Relaxed structures: R-3m RbYS2(11-20) on Fd-3m Si(100)

2 cells of RbYS2(11-20) on 7 of Si(100), with [2-201] along [01-3]; the film is strained by +0.7% and −4.0% in the plane and +1.8% along its normal. The learned potential PET-MAD placed the film on the substrate, for up to three pairs of terminations. DFT then relaxed up to 6 Å on each side of the interface, with the rest of the substrate held and the rest of the film rigid, and the same atoms of each slab alone.

The interface (14 H, 18 Rb, 36 S, 119 Si and 18 Y atoms), relaxed in r2SCAN+rVV10:
205
Lattice="3.8403 7.6806 0 -11.5209 3.8403 0 0 0 56" pbc="T T F"
H -1.918 1.659 7.053
H -9.598 5.5 7.053
H -5.758 5.5 7.053
H -1.918 5.5 7.053
H 1.923 5.5 7.053
H -5.758 9.34 7.053
H -1.918 9.34 7.053
H -9.606 3.691 8.202
H -5.766 3.69 8.202
H -1.926 3.691 8.202
H -9.606 7.531 8.202
H -5.766 7.531 8.202
H -1.926 7.531 8.202
H 1.915 7.531 8.202
Si -5.761 2.223 8.426
Si -1.92 2.223 8.426
Si -9.601 6.063 8.426
Si -5.761 6.063 8.426
Si -1.92 6.063 8.426
Si 1.92 6.063 8.426
Si -5.761 9.904 8.426
Si -3.842 1.895 9.717
Si -0.001 1.895 9.717
Si -7.682 5.736 9.717
Si -3.842 5.736 9.717
Si -0.001 5.736 9.717
Si -7.682 9.576 9.717
Si -3.842 9.576 9.717
Si -7.68 3.818 11.074
Si -3.84 3.818 11.074
Si 0 3.818 11.074
Si -7.68 7.658 11.074
Si -3.84 7.658 11.074
Si 0 7.658 11.074
Si -7.68 11.498 11.074
Si -9.601 3.842 12.43
Si -5.761 3.842 12.43
Si -1.921 3.842 12.43
Si 1.92 3.842 12.43
Si -5.761 7.683 12.43
Si -1.921 7.683 12.43
Si 1.92 7.683 12.43
Si -5.76 1.92 13.785
Si -1.92 1.92 13.785
Si -9.601 5.76 13.785
Si -5.76 5.76 13.785
Si -1.92 5.76 13.785
Si 1.92 5.76 13.785
Si -5.76 9.601 13.785
Si -3.84 1.92 15.142
Si 0 1.92 15.142
Si -7.681 5.76 15.142
Si -3.84 5.76 15.142
Si 0 5.76 15.142
Si -7.681 9.601 15.142
Si -3.84 9.601 15.142
Si 0 0 16.5
Si -7.681 3.84 16.5
Si -3.84 3.84 16.5
Si 0 3.84 16.5
Si -7.681 7.681 16.5
Si -3.84 7.681 16.5
Si 0 7.681 16.5
Si -9.601 3.84 17.858
Si -5.76 3.84 17.858
Si -1.92 3.84 17.858
Si 1.92 3.84 17.858
Si -5.76 7.681 17.858
Si -1.92 7.681 17.858
Si 1.92 7.681 17.858
Si -5.76 1.92 19.216
Si -1.92 1.92 19.216
Si -9.601 5.76 19.216
Si -5.76 5.76 19.216
Si -1.92 5.76 19.216
Si 1.92 5.76 19.216
Si -5.76 9.601 19.216
Si -3.84 1.92 20.573
Si 0 1.92 20.573
Si -7.681 5.76 20.573
Si -3.84 5.76 20.573
Si 0 5.76 20.573
Si -7.681 9.601 20.573
Si -3.84 9.601 20.573
Si 0 0 21.931
Si -7.681 3.84 21.931
Si -3.84 3.84 21.931
Si 0 3.84 21.931
Si -7.681 7.681 21.931
Si -3.84 7.681 21.931
Si 0 7.681 21.931
Si -9.601 3.84 23.289
Si -5.76 3.84 23.289
Si -1.92 3.84 23.289
Si 1.92 3.84 23.289
Si -5.76 7.681 23.289
Si -1.92 7.681 23.289
Si 1.92 7.681 23.289
Si -5.76 1.92 24.647
Si -1.92 1.92 24.647
Si -9.601 5.76 24.647
Si -5.76 5.76 24.647
Si -1.92 5.76 24.647
Si 1.92 5.76 24.647
Si -5.76 9.601 24.647
Si 0.005 1.912 26.026
Si -3.841 1.974 25.993
Si -3.847 5.656 25.987
Si -7.681 5.777 25.996
Si 0.005 5.774 26.029
Si -3.832 9.543 25.979
Si -7.699 9.653 26.052
Si -7.636 3.807 27.274
Si -3.836 7.567 27.271
Si 0.012 7.767 27.342
Si 0.063 3.835 27.395
Si -7.737 7.707 27.369
Si 0.019 0.051 27.498
Si -3.864 3.807 27.48
Si -5.758 7.605 28.596
Si -1.961 7.709 28.655
Si -5.854 3.823 28.797
Si -1.867 3.847 28.762
Si -9.444 3.852 28.765
Si 1.868 7.83 28.832
Si -9.566 7.488 28.895
Si 1.067 5.716 29.227
Si -1.157 5.814 29.838
Si -5.09 9.494 29.829
Si -2.644 9.493 30.026
Si -8.461 5.596 30.091
Si -6.03 5.836 30.097
Si -1.381 2.06 30.152
S -5.989 9.132 31.893
S -1.331 6.296 32.012
Rb 2.324 5.787 32.084
Y -3.704 7.651 32.076
S -2.26 2.729 32.188
S -8.733 4.832 32.211
Rb -5.322 3.676 32.325
Y 0.34 1.983 32.363
Rb -7.314 6.903 33.977
Rb 0.188 8.373 34.032
S -0.279 0.151 34.202
S 0.812 3.772 34.235
Y -1.775 4.669 34.153
S -4.212 5.934 34.21
S -3.035 9.324 34.169
Y -5.42 10.62 34.165
S -2.294 2.963 36.22
Rb -5.525 3.796 36.215
S -8.736 4.663 36.215
S -1.123 6.462 36.203
Y -3.608 7.646 36.226
S -6.106 8.857 36.191
Y 0.251 1.911 36.261
Rb 2.164 5.771 36.26
S -0.351 0.161 38.281
S 0.823 3.642 38.281
Y -1.683 4.779 38.281
S -4.192 5.921 38.281
Rb -7.445 6.702 38.281
Rb 0.235 8.622 38.281
S -3.018 9.403 38.281
Y -5.523 10.539 38.281
Y 0.237 1.899 40.34
S -2.272 3.041 40.341
Rb -5.525 3.822 40.341
S -8.778 4.602 40.341
Rb 2.155 5.742 40.341
S -1.097 6.522 40.341
Y -3.603 7.659 40.34
S -6.112 8.801 40.341
S -0.351 0.161 42.4
S 0.823 3.642 42.4
Y -1.683 4.779 42.4
S -4.192 5.921 42.4
Rb -7.445 6.702 42.4
Rb 0.235 8.622 42.4
S -3.018 9.403 42.4
Y -5.523 10.539 42.4
Y 0.237 1.9 44.399
Rb -5.521 3.819 44.412
Rb 2.16 5.739 44.412
Y -3.603 7.661 44.399
S -2.247 3.043 44.473
S -8.801 4.598 44.472
S -1.12 6.519 44.472
S -6.088 8.803 44.473
S 0.871 3.74 46.47
S -4.239 5.823 46.474
S 3.442 7.743 46.474
S -2.969 9.5 46.47
Rb -7.442 6.701 46.603
Rb 0.238 8.621 46.603
Y -1.682 4.782 46.655
Y -5.522 10.542 46.655
Y 0.241 1.9 48.187
Y -3.6 7.66 48.187
S -2.101 2.936 48.623
S -8.938 4.704 48.626
S -1.257 6.625 48.626
S -5.942 8.696 48.623
Rb -5.526 3.817 48.926
Rb 2.154 5.737 48.926

The strained slab of R-3m RbYS2(11-20) alone (18 Rb, 36 S and 18 Y atoms), relaxed in r2SCAN+rVV10:
72
Lattice="3.8403 7.6806 0 -11.5209 3.8403 0 0 0 30.24" pbc="T T F"
Rb -5.562 3.803 6.533
Rb 2.115 5.727 6.535
S -2.127 2.912 6.841
S -8.96 4.686 6.838
S -1.282 6.604 6.837
S -5.966 8.677 6.84
Y 0.217 1.881 7.279
Y -3.625 7.641 7.28
Y -1.708 4.758 8.809
Y -5.545 10.521 8.808
Rb -7.469 6.684 8.862
Rb 0.214 8.597 8.863
S 0.847 3.721 8.994
S -4.266 5.804 8.992
S 3.419 7.725 8.992
S -2.992 9.477 8.996
S -2.272 3.022 10.99
S -8.825 4.579 10.991
S -1.146 6.498 10.991
S -6.114 8.784 10.99
Y 0.214 1.88 11.063
Rb -5.544 3.798 11.054
Rb 2.134 5.724 11.052
Y -3.628 7.641 11.062
S -0.377 0.141 13.062
S 0.797 3.622 13.062
Y -1.708 4.759 13.062
S -4.217 5.901 13.062
Rb -7.471 6.682 13.062
Rb 0.21 8.602 13.062
S -3.043 9.383 13.062
Y -5.548 10.519 13.062
Y 0.212 1.879 15.121
S -2.297 3.021 15.122
Rb -5.551 3.802 15.122
S -8.803 4.582 15.122
Rb 2.13 5.722 15.122
S -1.123 6.502 15.122
Y -3.628 7.639 15.121
S -6.137 8.781 15.122
S -0.377 0.141 17.182
S 0.797 3.622 17.182
Y -1.708 4.759 17.181
S -4.217 5.901 17.182
Rb -7.471 6.682 17.182
Rb 0.21 8.602 17.182
S -3.043 9.383 17.182
Y -5.548 10.519 17.181
Y 0.212 1.88 19.18
Rb -5.546 3.799 19.193
Rb 2.135 5.719 19.193
Y -3.628 7.641 19.18
S -2.272 3.023 19.254
S -8.826 4.579 19.254
S -1.146 6.499 19.254
S -6.113 8.783 19.254
S 0.846 3.72 21.251
S -4.264 5.803 21.255
S 3.417 7.723 21.255
S -2.995 9.48 21.251
Y -1.707 4.762 21.437
Rb -7.467 6.681 21.384
Rb 0.213 8.601 21.384
Y -5.547 10.522 21.437
Y 0.216 1.88 22.968
Y -3.625 7.64 22.968
S -2.127 2.916 23.404
S -8.963 4.684 23.407
S -1.282 6.605 23.407
S -5.967 8.676 23.404
Rb -5.551 3.797 23.707
Rb 2.129 5.717 23.707
